Relaxed structures: P42/mnm TaO2(100) on Pm-3m NbIr3(111)

2 cells of TaO2(100) on 1 of NbIr3(111), with [001] along [10-1]; the film is strained by −3.7% and −3.8% in the plane and +4.3% along its normal. The learned potential PET-MAD placed the film on the substrate, for up to three pairs of terminations. DFT then relaxed up to 6 Å on each side of the interface, with the rest of the substrate held and the rest of the film rigid, and the same atoms of each slab alone.

The interface (18 Ir, 6 Nb, 20 O and 10 Ta atoms), relaxed in r2SCAN+rVV10:
54
Lattice="5.4981 0 0 -2.7491 4.7615 0 0 0 38.4" pbc="T T F"
Ir 0.002 1.622 6.695
Nb 2.752 1.585 6.676
Ir -1.345 3.947 6.697
Ir 1.343 3.946 6.694
Nb -0.004 3.176 8.82
Ir 1.377 0.796 8.869
Ir 4.12 0.794 8.867
Ir 2.748 3.171 8.868
Nb 0 0 11.122
Ir 2.749 0 11.122
Ir -1.375 2.381 11.122
Ir 1.375 2.381 11.122
Nb 2.752 1.586 13.324
Ir 0.001 1.585 13.361
Ir -1.37 3.958 13.364
Ir 1.378 3.958 13.363
Ir 1.379 0.778 15.586
Ir 4.132 0.78 15.585
Ir 2.747 3.174 15.598
Nb 0 3.178 15.702
Ir 2.76 0.05 17.815
Nb 0.021 0.084 17.812
Ir 1.404 2.389 17.899
Ir 4.098 2.376 17.882
O -2.686 4.682 19.84
O 0.066 4.689 19.911
Ta -1.292 3.275 20.215
Ta 1.436 3.275 20.237
O 0.064 2.262 21.37
O 2.824 2.279 21.368
O -1.316 4.6 22.107
O 1.441 4.597 22.108
Ta 0.062 0.999 22.917
Ta 2.812 1.005 22.907
O 1.441 2.149 23.913
O 4.183 2.147 23.916
O 0.063 4.581 24.54
O 2.811 4.589 24.554
Ta -1.314 3.382 25.482
Ta 1.435 3.382 25.482
O 0.063 2.209 26.49
O 2.812 2.209 26.49
O -1.312 4.558 27.1
O 1.437 4.558 27.1
Ta 0.06 1.01 28.034
Ta 2.809 1.01 28.034
O 1.435 2.251 29.013
O 4.184 2.251 29.013
O 0.063 0.033 29.832
O 2.812 0.033 29.832
Ta -1.314 3.449 30.478
Ta 1.435 3.449 30.478
O 0.061 2.98 31.761
O 2.81 2.98 31.761

The slab of Pm-3m NbIr3(111) alone (18 Ir and 6 Nb atoms), relaxed in r2SCAN+rVV10:
24
Lattice="5.4981 0 0 -2.7491 4.7615 0 0 0 25.6" pbc="T T F"
Nb 2.752 1.585 7.248
Ir 0.002 1.622 7.267
Ir -1.345 3.947 7.269
Ir 1.343 3.946 7.266
Ir 1.377 0.796 9.441
Ir 4.12 0.794 9.439
Nb -0.004 3.176 9.392
Ir 2.748 3.171 9.44
Nb 0 0 11.694
Ir 2.749 0 11.694
Ir -1.375 2.381 11.694
Ir 1.375 2.381 11.694
Ir 0.004 1.582 13.938
Nb 2.754 1.584 13.908
Ir -1.37 3.965 13.94
Ir 1.381 3.966 13.939
Ir 1.368 0.79 16.177
Ir 4.129 0.79 16.175
Ir 2.748 3.182 16.176
Nb -0.002 3.175 16.254
Ir -1.34 2.39 18.363
Ir 1.346 2.397 18.364
Ir 0.01 4.726 18.363
Nb -2.731 4.751 18.361

The strained slab of P42/mnm TaO2(100) alone (20 O and 10 Ta atoms), relaxed in r2SCAN+rVV10:
30
Lattice="5.4981 0 0 -2.7491 4.7615 0 0 0 25.6" pbc="T T F"
O 2.742 3.235 6.323
O 0.044 4.51 6.905
Ta -1.385 3.417 7.656
Ta 1.452 3.465 7.736
O 0.052 2.27 8.635
O 2.824 2.246 8.717
O -1.319 4.62 9.248
O 1.451 4.667 9.296
Ta 0.12 1.036 10.264
Ta 2.76 1.032 10.271
O 1.433 2.272 11.245
O 4.194 2.216 11.255
O 0.07 4.634 11.875
O 2.804 4.641 11.861
Ta -1.314 3.421 12.816
Ta 1.436 3.421 12.816
O 0.063 2.248 13.824
O 2.812 2.248 13.824
O -1.312 4.597 14.433
O 1.437 4.597 14.433
Ta 0.06 1.049 15.368
Ta 2.809 1.049 15.368
O -1.314 2.29 16.347
O 1.435 2.29 16.347
O 0.063 0.071 17.165
O 2.812 0.071 17.165
Ta -1.314 3.488 17.812
Ta 1.435 3.488 17.812
O 0.061 3.018 19.095
O 2.81 3.018 19.095
